Relaxed structures: GaSb/InAs on AlP0.125Sb0.875(001)

Each layer is strained to the substrate's lattice, and an alloy is one quasirandom cell.

A superlattice of the two layers (As6Ga6In6Sb6), relaxed in r2SCAN:
24
Lattice="4.2971 0 0 0 4.2971 0 0 0 36.7072" pbc="T T T"
Ga 0 0 0.777
Sb 2.149 0 2.309
Ga 2.149 2.149 3.838
Sb 0 2.149 5.372
Ga 0 0 6.906
Sb 2.149 0 8.44
Ga 2.149 2.149 9.975
Sb 0 2.149 11.508
Ga 0 0 13.043
Sb 2.149 0 14.576
Ga 2.149 2.149 16.112
Sb 0 2.149 17.632
In 0 0 19.393
As 2.149 0 20.918
In 2.149 2.149 22.446
As 0 2.149 23.968
In 0 0 25.492
As 2.149 0 27.015
In 2.149 2.149 28.538
As 0 2.149 30.061
In 0 0 31.584
As 2.149 0 33.108
In 2.149 2.149 34.63
As 0 2.149 36.167
